Relaxed point defects in AgAlSnSe4 (I-4)

Each is one defect in a periodic cell, named by the atoms that it adds and removes. Nearby atoms may have rearranged, and its site needn't be the most stable one. Unless it was free, the lattice is the bulk crystal's, which may come from another functional.

Zn in place of one Al atom (Ag8Al7Se32Sn8Zn, charge +1), relaxed in r2SCAN:
56
Lattice="-11.8556 0 0 0 -11.8556 0 -5.9278 -5.9278 10.8888" pbc="T T T"
Ag -0.022 -11.845 0.02
Al -2.974 -8.937 0.098
Ag -5.936 -5.918 0.108
Al -8.886 -2.914 0.118
Se -1.646 -7.357 1.302
Se -10.195 -4.514 1.331
Se -10.189 -10.285 1.374
Se -1.666 -1.586 1.364
Se -4.301 -10.37 1.489
Se -7.608 -7.447 1.471
Se -4.233 -4.419 1.472
Se -7.522 -1.481 1.48
Sn -11.882 -8.821 2.616
Sn -11.842 -3.058 2.616
Sn -5.953 -8.905 2.774
Sn -5.893 -2.96 2.773
Se -10.294 -13.266 3.741
Se -13.437 -10.44 3.773
Se -10.473 -7.216 4.037
Se -4.471 -13.126 4.12
Se -7.393 -10.576 4.127
Se -4.507 -7.221 4.055
Se -13.262 -4.636 4.055
Se -7.343 -4.631 4.065
Zn -11.865 -11.862 4.747
Ag -8.623 -8.543 5.183
Ag -3.247 -3.287 5.197
Ag -14.772 -8.865 5.395
Ag -8.958 -2.971 5.369
Al -11.863 -5.934 5.504
Al -5.923 -5.931 5.501
Al -5.932 -11.86 5.565
Se -7.292 -13.353 6.881
Se -4.564 -10.372 6.878
Se -13.162 -7.387 6.889
Se -10.537 -4.482 6.863
Se -12.617 -12.789 7.025
Se -11.076 -10.933 7.005
Se -7.184 -7.371 6.965
Se -4.661 -4.497 6.969
Sn -14.797 -5.939 8.218
Sn -8.913 -5.928 8.205
Sn -8.993 -12.045 8.265
Sn -14.717 -11.671 8.266
Se -7.585 -10.222 9.346
Se -13.335 -16.088 9.444
Se -16.123 -13.483 9.363
Se -10.38 -7.621 9.444
Se -7.488 -16.129 9.529
Se -10.425 -13.629 9.631
Se -13.3 -10.07 9.628
Se -16.235 -7.571 9.555
Ag -5.927 -11.842 10.654
Al -14.77 -14.797 10.876
Al -8.94 -8.921 10.866
Ag -11.846 -5.915 10.858
